Relaxed structures from a DFT study of atomic C adsorbed on Si-terminated C54-TiSi2(111) precovered with 13.2 Si per nm²

They can include metastable forms and reference structures, such as a clean host or a free molecule. Learned potentials proposed many of the starting structures, and made any amorphous part.

A slab (Si66Ti24), relaxed in rev-vdW-DF2 with the first 30 atoms held:
90
Lattice="11.8869 0 0 -3.2621 11.4608 0 0 0 22.5" pbc="T T F"
Si 0.07 2.651 6
Si 6.014 2.651 6
Si 2.945 6.471 6
Si 8.889 6.471 6
Si -0.123 10.292 6
Si 5.82 10.292 6
Si 3.042 1.896 6.934
Si 8.986 1.896 6.934
Si -0.026 5.716 6.934
Si 5.917 5.716 6.934
Si 2.849 9.536 6.934
Si 8.792 9.536 6.934
Ti 5.072 0.384 7.256
Ti 11.016 0.384 7.256
Ti 2.004 4.204 7.256
Ti 7.947 4.204 7.256
Ti -1.065 8.024 7.256
Ti 4.879 8.024 7.256
Ti -0.968 3.448 8.19
Ti 4.975 3.448 8.19
Ti 1.907 7.269 8.19
Ti 7.85 7.269 8.19
Ti -1.162 11.089 8.19
Ti 4.782 11.089 8.19
Si 1.062 1.936 8.512
Si 7.005 1.936 8.512
Si 3.937 5.757 8.512
Si 9.88 5.757 8.512
Si 0.868 9.577 8.512
Si 6.812 9.577 8.512
Si 4.006 1.203 9.43
Si 9.952 1.184 9.434
Si 0.937 5.007 9.418
Si 6.891 5.011 9.429
Si -2.125 8.835 9.429
Si 3.805 8.836 9.423
Si 8.856 3.422 9.705
Si 2.91 3.452 9.709
Si -0.169 7.258 9.678
Si 5.786 7.263 9.709
Si 2.707 11.091 9.692
Si 8.657 11.081 9.708
Si 2.84 6.475 10.638
Si 5.707 10.278 10.648
Si -0.036 2.624 10.684
Si 5.938 2.679 10.657
Si 8.796 6.487 10.651
Si -0.209 10.325 10.652
Ti 7.959 1.127 11.023
Ti 2.036 1.172 11.046
Ti -1.072 4.938 10.968
Ti 4.905 4.993 11.018
Ti 1.797 8.774 10.994
Ti 7.762 8.783 11.01
Ti 4.962 0.439 11.922
Ti 7.858 4.23 11.925
Ti 4.731 8.036 11.935
Ti -1.153 8.085 11.905
Ti 10.87 0.357 11.961
Ti 1.884 4.234 11.958
Si 3.952 2.825 12.144
Si 0.802 6.515 12.1
Si 3.678 10.341 12.142
Si 9.852 2.686 12.226
Si 6.789 6.59 12.2
Si -2.217 10.412 12.151
Si 9.809 5.811 13.093
Si 7.099 2.026 13.245
Si 1.035 2.089 13.189
Si 3.862 5.868 13.184
Si 6.729 9.571 13.197
Si 0.826 9.687 13.153
Si 8.758 7.995 13.445
Si 2.897 0.43 13.53
Si 5.845 4.205 13.481
Si -0.263 4.361 13.5
Si 2.583 8.103 13.509
Si 8.786 0.395 13.575
Si 4.917 1.883 14.222
Si -1.267 9.561 14.347
Si 7.783 5.676 14.379
Si 1.512 5.842 14.368
Si 4.44 9.57 14.353
Si 10.872 1.853 14.467
Si 2.853 3.831 14.476
Si 5.697 7.446 14.5
Si 8.448 10.961 14.471
Si 4.825 5.186 15.398
Si 7.67 8.714 15.428
Si 2.984 1.681 15.663

A slab (Si66Ti24), relaxed in rev-vdW-DF2 with the first 30 atoms held:
90
Lattice="11.8869 0 0 -3.2621 11.4608 0 0 0 22.5" pbc="T T F"
Si 0.07 2.651 6
Si 6.014 2.651 6
Si 2.945 6.471 6
Si 8.889 6.471 6
Si -0.123 10.292 6
Si 5.82 10.292 6
Si 3.042 1.896 6.934
Si 8.986 1.896 6.934
Si -0.026 5.716 6.934
Si 5.917 5.716 6.934
Si 2.849 9.536 6.934
Si 8.792 9.536 6.934
Ti 5.072 0.384 7.256
Ti 11.016 0.384 7.256
Ti 2.004 4.204 7.256
Ti 7.947 4.204 7.256
Ti -1.065 8.024 7.256
Ti 4.879 8.024 7.256
Ti -0.968 3.448 8.19
Ti 4.975 3.448 8.19
Ti 1.907 7.269 8.19
Ti 7.85 7.269 8.19
Ti -1.162 11.089 8.19
Ti 4.782 11.089 8.19
Si 1.062 1.936 8.512
Si 7.005 1.936 8.512
Si 3.937 5.757 8.512
Si 9.88 5.757 8.512
Si 0.868 9.577 8.512
Si 6.812 9.577 8.512
Si 3.998 1.212 9.433
Si 9.931 1.215 9.431
Si 0.938 5.015 9.422
Si 6.886 5.016 9.426
Si -2.148 8.823 9.406
Si 3.856 8.854 9.408
Si 8.848 3.462 9.699
Si -0.169 7.279 9.716
Si 5.823 7.268 9.703
Si 2.729 11.103 9.691
Si 8.627 11.108 9.668
Si 2.913 3.469 9.756
Si 2.905 6.513 10.614
Si -0.121 10.348 10.607
Si 5.71 10.334 10.644
Si 5.89 2.646 10.68
Si -0.002 2.686 10.702
Si 8.749 6.466 10.739
Ti 7.933 1.192 11.038
Ti -1.016 4.984 11.034
Ti 4.879 4.997 10.999
Ti 1.871 8.787 10.967
Ti 7.766 8.816 11.008
Ti 2.003 1.126 11.06
Si -2.137 10.312 11.849
Ti 4.931 0.337 11.916
Ti 10.856 0.413 11.917
Ti 7.799 4.19 11.941
Ti 4.812 8.086 11.874
Ti -1.265 7.917 11.995
Ti 1.917 4.152 12.075
Si 0.934 6.576 12.065
Si 3.889 2.602 12.221
Si 9.857 2.761 12.158
Si 3.71 10.391 12.156
Si 6.799 6.574 12.271
Si 0.6 9.432 12.994
Si 6.611 9.594 13.129
Si 9.714 5.517 13.201
Si 3.742 5.947 13.175
Si 0.842 1.776 13.343
Si 5.628 4.264 13.28
Si 7.085 2.104 13.414
Si 2.774 8.191 13.396
Si 8.761 0.329 13.487
Si 0.119 5.071 13.778
Si 8.809 9.286 13.82
Si -1.585 11.194 14.14
Si 4.926 1.541 14.282
Si 10.531 1.77 14.4
Si -0.091 7.375 14.43
Si 4.643 9.674 14.421
Si 8.751 3.639 14.503
Si 7.27 5.662 14.547
Si 3.534 3.438 14.614
Si 9.497 7.275 14.776
Si 0.725 10.888 14.795
Si 1.173 3.381 15.037
Si 4.788 5.377 15.272
Si 1.641 8.664 15.473

A slab (Si66Ti24), relaxed in rev-vdW-DF2 with the first 30 atoms held:
90
Lattice="11.8869 0 0 -3.2621 11.4608 0 0 0 22.5" pbc="T T F"
Si 0.07 2.651 6
Si 6.014 2.651 6
Si 2.945 6.471 6
Si 8.889 6.471 6
Si -0.123 10.292 6
Si 5.82 10.292 6
Si 3.042 1.896 6.934
Si 8.986 1.896 6.934
Si -0.026 5.716 6.934
Si 5.917 5.716 6.934
Si 2.849 9.536 6.934
Si 8.792 9.536 6.934
Ti 5.072 0.384 7.256
Ti 11.016 0.384 7.256
Ti 2.004 4.204 7.256
Ti 7.947 4.204 7.256
Ti -1.065 8.024 7.256
Ti 4.879 8.024 7.256
Ti -0.968 3.448 8.19
Ti 4.975 3.448 8.19
Ti 1.907 7.269 8.19
Ti 7.85 7.269 8.19
Ti -1.162 11.089 8.19
Ti 4.782 11.089 8.19
Si 1.062 1.936 8.512
Si 7.005 1.936 8.512
Si 3.937 5.757 8.512
Si 9.88 5.757 8.512
Si 0.868 9.577 8.512
Si 6.812 9.577 8.512
Si 4.006 1.186 9.438
Si 9.938 1.194 9.432
Si 0.952 5.002 9.431
Si 6.883 5.02 9.415
Si -2.14 8.833 9.429
Si 3.822 8.853 9.419
Si 2.921 3.437 9.714
Si 8.846 3.443 9.681
Si -0.175 7.258 9.695
Si 5.785 7.265 9.67
Si 2.721 11.09 9.712
Si 8.663 11.092 9.7
Si 5.726 10.337 10.639
Si 5.942 2.642 10.668
Si 0.024 2.662 10.678
Si 2.86 6.497 10.65
Si 8.772 6.476 10.68
Si -0.244 10.261 10.66
Ti -1.063 4.963 10.979
Ti 4.881 4.958 10.96
Ti 1.82 8.787 11.011
Ti 7.744 8.783 11.014
Ti 2.053 1.13 11.066
Ti 7.983 1.195 11.1
Ti 4.758 8.131 11.848
Ti 4.887 0.336 11.928
Ti 10.899 0.372 11.912
Ti 7.866 4.242 11.938
Ti -1.228 7.977 11.947
Ti 1.95 4.218 11.983
Si 9.921 2.736 12.149
Si 0.815 6.528 12.132
Si 6.715 6.542 12.109
Si 3.961 2.71 12.174
Si -2.224 10.316 12.162
Si 3.718 10.456 12.225
Si 4.062 6.003 13.139
Si 0.941 1.935 13.163
Si 0.802 9.573 13.213
Si 6.702 9.617 13.207
Si 5.689 4.159 13.309
Si 9.796 5.712 13.251
Si -0.201 4.197 13.386
Si 8.911 0.424 13.534
Si 2.753 8.053 13.469
Si 2.795 0.403 13.633
Si 7.411 2.319 13.588
Si 8.512 8.08 13.599
Si 5.12 1.768 14.245
Si 10.791 2.042 14.415
Si 1.708 5.872 14.4
Si 7.245 5.922 14.413
Si -1.348 9.443 14.398
Si 2.436 10.877 14.447
Si 3.011 3.74 14.472
Si -0.471 7.083 14.475
Si 4.598 9.546 14.457
Si 8.718 4.072 14.741
Si 4.855 5.299 15.273
Si 3.22 1.66 15.729

A slab (CSi66Ti24), relaxed in rev-vdW-DF2 with the first 30 atoms held:
91
Lattice="11.8869 0 0 -3.2621 11.4608 0 0 0 22.5" pbc="T T F"
Si 0.07 2.651 6
Si 6.014 2.651 6
Si 2.945 6.471 6
Si 8.889 6.471 6
Si -0.123 10.292 6
Si 5.82 10.292 6
Si 3.042 1.896 6.934
Si 8.986 1.896 6.934
Si -0.026 5.716 6.934
Si 5.917 5.716 6.934
Si 2.849 9.536 6.934
Si 8.792 9.536 6.934
Ti 5.072 0.384 7.256
Ti 11.016 0.384 7.256
Ti 2.004 4.204 7.256
Ti 7.947 4.204 7.256
Ti -1.065 8.024 7.256
Ti 4.879 8.024 7.256
Ti -0.968 3.448 8.19
Ti 4.975 3.448 8.19
Ti 1.907 7.269 8.19
Ti 7.85 7.269 8.19
Ti -1.162 11.089 8.19
Ti 4.782 11.089 8.19
Si 1.062 1.936 8.512
Si 7.005 1.936 8.512
Si 3.937 5.757 8.512
Si 9.88 5.757 8.512
Si 0.868 9.577 8.512
Si 6.812 9.577 8.512
Si 3.998 1.202 9.429
Si 9.96 1.2 9.423
Si 0.915 5.016 9.428
Si 6.874 5.017 9.428
Si -2.139 8.832 9.421
Si 3.823 8.831 9.405
Si 8.845 3.442 9.69
Si 2.89 3.458 9.748
Si -0.165 7.266 9.689
Si 5.79 7.266 9.695
Si 2.695 11.074 9.663
Si 8.666 11.084 9.71
Si 5.923 2.675 10.646
Si 2.859 6.484 10.637
Si 5.733 10.3 10.63
Si -0.025 2.656 10.684
Si 8.803 6.479 10.653
Si -0.227 10.29 10.653
Ti 1.809 8.772 10.925
Ti 2.015 1.124 11.028
Ti 7.937 1.117 10.957
Ti 4.897 4.987 11.03
Ti 7.778 8.803 11.026
Ti -1.033 4.96 11.097
Ti 4.973 0.427 11.908
Ti 10.882 0.387 11.932
Ti 7.813 4.248 11.907
Ti -1.19 8.001 11.926
Ti 4.781 8.092 11.928
Si 9.779 2.672 12.116
Ti 1.865 4.237 12.144
Si 6.809 6.638 12.135
Si 3.686 10.359 12.053
Si 3.916 2.757 12.155
Si 0.895 6.572 12.161
Si -2.218 10.375 12.211
Si 7.037 2.051 13.122
Si 0.787 9.532 13.083
Si 0.979 1.869 13.213
Si 4.03 5.999 13.213
Si 6.724 9.683 13.193
Si 9.838 5.771 13.29
Si 5.738 4.171 13.445
Si 2.62 8.106 13.405
Si 3.029 0.262 13.466
Si 8.723 0.433 13.488
Si 8.683 7.991 13.503
Si -0.38 4.143 13.714
C 2.156 6.185 13.661
Si 7.634 5.67 14.236
Si 4.923 1.901 14.309
Si 10.577 1.9 14.335
Si 4.305 9.69 14.325
Si -1.236 9.399 14.367
Si 5.667 7.716 14.49
Si 8.595 11.246 14.503
Si 2.755 3.081 14.567
Si 1.472 5.017 14.94
Si 1.959 0.944 15.442
Si 7.676 9.015 15.405
Si 5.486 5.489 15.541

A slab (CSi66Ti24), relaxed in rev-vdW-DF2 with the first 30 atoms held:
91
Lattice="11.8869 0 0 -3.2621 11.4608 0 0 0 22.5" pbc="T T F"
Si 0.07 2.651 6
Si 6.014 2.651 6
Si 2.945 6.471 6
Si 8.889 6.471 6
Si -0.123 10.292 6
Si 5.82 10.292 6
Si 3.042 1.896 6.934
Si 8.986 1.896 6.934
Si -0.026 5.716 6.934
Si 5.917 5.716 6.934
Si 2.849 9.536 6.934
Si 8.792 9.536 6.934
Ti 5.072 0.384 7.256
Ti 11.016 0.384 7.256
Ti 2.004 4.204 7.256
Ti 7.947 4.204 7.256
Ti -1.065 8.024 7.256
Ti 4.879 8.024 7.256
Ti -0.968 3.448 8.19
Ti 4.975 3.448 8.19
Ti 1.907 7.269 8.19
Ti 7.85 7.269 8.19
Ti -1.162 11.089 8.19
Ti 4.782 11.089 8.19
Si 1.062 1.936 8.512
Si 7.005 1.936 8.512
Si 3.937 5.757 8.512
Si 9.88 5.757 8.512
Si 0.868 9.577 8.512
Si 6.812 9.577 8.512
Si 3.999 1.196 9.426
Si 9.948 1.195 9.426
Si 0.927 5.007 9.422
Si 6.891 5.025 9.429
Si -2.135 8.84 9.425
Si 3.819 8.831 9.415
Si 8.854 3.441 9.688
Si 2.896 3.458 9.734
Si -0.173 7.262 9.674
Si 5.794 7.273 9.717
Si 2.702 11.077 9.671
Si 8.66 11.092 9.72
Si 5.952 2.677 10.649
Si 8.801 6.505 10.647
Si -0.233 10.298 10.644
Si 5.721 10.297 10.645
Si -0.031 2.652 10.688
Si 2.866 6.478 10.65
Ti 2.011 1.145 11.026
Ti 7.937 1.128 10.994
Ti -1.064 4.951 11.012
Ti 4.915 4.974 11.035
Ti 1.81 8.765 10.959
Ti 7.775 8.813 11.033
Ti 4.971 0.405 11.901
Ti 7.851 4.276 11.899
Ti -1.159 8.042 11.909
Ti 10.861 0.398 11.959
Ti 4.744 8.051 11.957
Si 3.954 2.728 12.12
Ti 1.911 4.211 12.067
Si 0.854 6.526 12.058
Si 3.689 10.342 12.1
Si 9.796 2.703 12.154
Si 6.814 6.639 12.202
Si -2.217 10.42 12.217
Si 6.994 2.081 13.147
Si 3.959 5.89 13.139
Si 0.8 9.587 13.093
Si 0.955 1.971 13.229
Si 9.814 5.786 13.159
Si 6.747 9.665 13.228
Si 2.974 0.293 13.451
Si 8.7 0.441 13.526
Si 5.881 4.283 13.5
Si 8.748 8.02 13.469
Si 2.582 8.114 13.526
Si -0.241 4.322 13.66
Si 4.907 1.748 14.318
Si 4.409 9.614 14.331
Si 10.566 1.985 14.364
Si 2.905 3.134 14.403
Si 7.781 5.744 14.395
Si 1.414 6.015 14.433
Si -1.224 9.468 14.363
Si 5.696 7.516 14.54
C 3.006 4.989 14.552
Si 8.528 11.321 14.562
Si 1.969 1.103 15.445
Si 7.698 8.925 15.417
Si 4.795 5.295 15.463

A slab (CSi66Ti24), relaxed in rev-vdW-DF2 with the first 30 atoms held:
91
Lattice="11.8869 0 0 -3.2621 11.4608 0 0 0 22.5" pbc="T T F"
Si 0.07 2.651 6
Si 6.014 2.651 6
Si 2.945 6.471 6
Si 8.889 6.471 6
Si -0.123 10.292 6
Si 5.82 10.292 6
Si 3.042 1.896 6.934
Si 8.986 1.896 6.934
Si -0.026 5.716 6.934
Si 5.917 5.716 6.934
Si 2.849 9.536 6.934
Si 8.792 9.536 6.934
Ti 5.072 0.384 7.256
Ti 11.016 0.384 7.256
Ti 2.004 4.204 7.256
Ti 7.947 4.204 7.256
Ti -1.065 8.024 7.256
Ti 4.879 8.024 7.256
Ti -0.968 3.448 8.19
Ti 4.975 3.448 8.19
Ti 1.907 7.269 8.19
Ti 7.85 7.269 8.19
Ti -1.162 11.089 8.19
Ti 4.782 11.089 8.19
Si 1.062 1.936 8.512
Si 7.005 1.936 8.512
Si 3.937 5.757 8.512
Si 9.88 5.757 8.512
Si 0.868 9.577 8.512
Si 6.812 9.577 8.512
Si 3.994 1.201 9.417
Si 9.966 1.198 9.418
Si 0.955 5.013 9.437
Si 6.874 5.032 9.427
Si -2.122 8.828 9.431
Si 3.79 8.831 9.415
Si 8.839 3.444 9.656
Si 2.916 3.455 9.722
Si -0.144 7.253 9.719
Si 5.78 7.288 9.724
Si 2.702 11.093 9.676
Si 8.66 11.077 9.706
Si -0.028 2.651 10.638
Si 5.914 2.676 10.648
Si 8.788 6.491 10.645
Si -0.23 10.297 10.638
Si 5.729 10.303 10.662
Si 2.854 6.473 10.756
Ti 7.944 1.14 10.939
Ti 2.017 1.137 11.011
Ti -1.054 4.956 11.005
Ti 1.825 8.786 11.049
Ti 7.774 8.816 11.012
Ti 4.916 4.975 11.084
Ti 4.938 0.416 11.915
Ti 10.868 0.393 11.945
Ti 7.832 4.257 11.858
Ti -1.172 8.029 11.927
Ti 1.874 4.189 11.993
Ti 4.737 8.049 12.008
Si 3.891 2.727 12.143
Si 9.806 2.715 12.057
Si 3.702 10.389 12.08
Si 6.817 6.612 12.161
Si -2.22 10.415 12.189
Si 0.846 6.516 12.281
Si 7.021 2.093 13.064
Si 9.773 5.757 13.149
Si 0.969 1.982 13.182
Si 0.702 9.537 13.162
Si 6.762 9.659 13.189
Si 3.85 5.613 13.284
Si 8.733 0.545 13.439
Si 8.658 8 13.399
Si 2.951 0.327 13.52
Si -0.302 4.213 13.508
Si 5.918 4.29 13.578
Si 2.775 8.582 13.767
C 4.046 7.261 14.055
Si 4.992 1.689 14.235
Si 10.526 1.996 14.313
Si 7.729 5.821 14.375
Si -1.334 9.481 14.375
Si 2.656 3.554 14.532
Si 4.383 10.185 14.482
Si 8.537 11.39 14.542
Si 1.356 5.596 14.554
Si 5.555 8.127 14.768
Si 1.876 1.266 15.422
Si 7.875 9.011 15.462
Si 4.813 3.61 15.636

A slab (CSi66Ti24), relaxed in rev-vdW-DF2 with the first 30 atoms held:
91
Lattice="11.8869 0 0 -3.2621 11.4608 0 0 0 22.5" pbc="T T F"
Si 0.07 2.651 6
Si 6.014 2.651 6
Si 2.945 6.471 6
Si 8.889 6.471 6
Si -0.123 10.292 6
Si 5.82 10.292 6
Si 3.042 1.896 6.934
Si 8.986 1.896 6.934
Si -0.026 5.716 6.934
Si 5.917 5.716 6.934
Si 2.849 9.536 6.934
Si 8.792 9.536 6.934
Ti 5.072 0.384 7.256
Ti 11.016 0.384 7.256
Ti 2.004 4.204 7.256
Ti 7.947 4.204 7.256
Ti -1.065 8.024 7.256
Ti 4.879 8.024 7.256
Ti -0.968 3.448 8.19
Ti 4.975 3.448 8.19
Ti 1.907 7.269 8.19
Ti 7.85 7.269 8.19
Ti -1.162 11.089 8.19
Ti 4.782 11.089 8.19
Si 1.062 1.936 8.512
Si 7.005 1.936 8.512
Si 3.937 5.757 8.512
Si 9.88 5.757 8.512
Si 0.868 9.577 8.512
Si 6.812 9.577 8.512
Si 4.007 1.191 9.431
Si 9.935 1.19 9.431
Si 0.945 5.006 9.413
Si 6.874 5.017 9.422
Si -2.133 8.847 9.424
Si 3.823 8.834 9.417
Si 2.918 3.444 9.713
Si 8.836 3.449 9.671
Si -0.166 7.247 9.664
Si 5.788 7.265 9.715
Si 2.707 11.082 9.693
Si 8.659 11.094 9.764
Si 2.856 6.456 10.646
Si 8.786 6.488 10.641
Si -0.009 2.667 10.659
Si 5.928 2.662 10.653
Si -0.236 10.307 10.656
Si 5.715 10.283 10.682
Ti 1.803 8.754 10.932
Ti 2.031 1.16 11.033
Ti -1.056 4.967 10.964
Ti 4.911 4.974 11.028
Ti 7.775 8.787 11.023
Ti 7.958 1.121 11.052
Ti 4.957 0.429 11.928
Ti 7.817 4.222 11.919
Ti 4.724 8.003 11.95
Ti -1.152 8.073 11.869
Si 9.82 2.748 12.023
Ti 1.891 4.232 11.961
Ti 10.831 0.415 12.09
Si 0.841 6.555 12.093
Si 3.639 10.296 12.107
Si 3.943 2.791 12.188
Si 6.795 6.589 12.216
Si -2.235 10.435 12.257
Si 9.741 5.805 13.075
Si 0.861 9.62 13.091
Si 1.149 2.075 13.241
Si 3.896 5.795 13.233
Si 6.697 9.494 13.193
Si 6.981 1.901 13.275
Si 2.924 0.307 13.482
Si 5.859 4.138 13.513
Si -0.208 4.583 13.529
Si 2.562 8.04 13.481
Si 8.811 8.014 13.465
Si 8.653 0.251 13.788
Si 10.851 2.385 14.106
Si 4.824 1.86 14.336
Si 4.392 9.5 14.326
Si 7.724 5.631 14.379
Si 1.675 5.821 14.387
Si -1.14 9.431 14.353
C 10.263 0.727 14.523
Si 5.743 7.439 14.55
Si 2.805 3.58 14.652
Si 8.444 11.071 14.76
Si 4.848 5.157 15.435
Si 7.725 8.779 15.397
Si 1.807 1.105 15.464

A slab (Si66Ti24), relaxed in rev-vdW-DF2 with the first 30 atoms held:
90
Lattice="11.8869 0 0 -3.2621 11.4608 0 0 0 22.5" pbc="T T F"
Si 0.07 2.651 6
Si 6.014 2.651 6
Si 2.945 6.471 6
Si 8.889 6.471 6
Si -0.123 10.292 6
Si 5.82 10.292 6
Si 3.042 1.896 6.934
Si 8.986 1.896 6.934
Si -0.026 5.716 6.934
Si 5.917 5.716 6.934
Si 2.849 9.536 6.934
Si 8.792 9.536 6.934
Ti 5.072 0.384 7.256
Ti 11.016 0.384 7.256
Ti 2.004 4.204 7.256
Ti 7.947 4.204 7.256
Ti -1.065 8.024 7.256
Ti 4.879 8.024 7.256
Ti -0.968 3.448 8.19
Ti 4.975 3.448 8.19
Ti 1.907 7.269 8.19
Ti 7.85 7.269 8.19
Ti -1.162 11.089 8.19
Ti 4.782 11.089 8.19
Si 1.062 1.936 8.512
Si 7.005 1.936 8.512
Si 3.937 5.757 8.512
Si 9.88 5.757 8.512
Si 0.868 9.577 8.512
Si 6.812 9.577 8.512
Si 4.009 1.196 9.433
Si 9.953 1.184 9.424
Si 0.941 5.005 9.424
Si 6.884 5.016 9.433
Si -2.128 8.837 9.434
Si 3.816 8.825 9.424
Si 2.919 3.446 9.721
Si 8.844 3.431 9.683
Si -0.169 7.251 9.683
Si 5.793 7.266 9.721
Si 2.706 11.072 9.683
Si 8.668 11.087 9.721
Si -0.036 2.637 10.657
Si 5.918 2.677 10.657
Si 2.838 6.458 10.657
Si 8.792 6.497 10.657
Si -0.219 10.318 10.657
Si 5.713 10.277 10.656
Ti 7.938 1.119 10.967
Ti 2.028 1.169 11.036
Ti -1.074 4.939 10.967
Ti 4.902 4.989 11.034
Ti 1.801 8.76 10.967
Ti 7.777 8.809 11.035
Ti 4.976 0.434 11.911
Ti 7.852 4.253 11.911
Ti -1.161 8.074 11.911
Ti 10.881 0.388 11.956
Ti 1.869 4.209 11.956
Ti 4.743 8.029 11.956
Si 9.811 2.683 12.137
Si 0.799 6.505 12.136
Si 3.673 10.325 12.136
Si 3.936 2.801 12.227
Si 6.811 6.62 12.226
Si -2.201 10.44 12.225
Si 6.972 1.988 13.122
Si 9.848 5.808 13.122
Si 0.836 9.629 13.121
Si 0.998 2.015 13.241
Si 3.871 5.833 13.239
Si 6.746 9.656 13.239
Si 3.014 0.375 13.499
Si 8.742 0.454 13.497
Si 5.888 4.195 13.496
Si -0.27 4.274 13.495
Si 8.761 8.015 13.496
Si 2.603 8.093 13.498
Si 1.579 5.76 14.35
Si 4.455 9.582 14.349
Si 4.918 1.869 14.367
Si 10.594 1.941 14.35
Si 7.792 5.688 14.367
Si -1.22 9.508 14.365
Si 2.854 3.641 14.554
Si 5.73 7.462 14.552
Si 8.605 11.28 14.551
Si 1.959 1.295 15.429
Si 4.838 5.117 15.426
Si 7.71 8.937 15.427
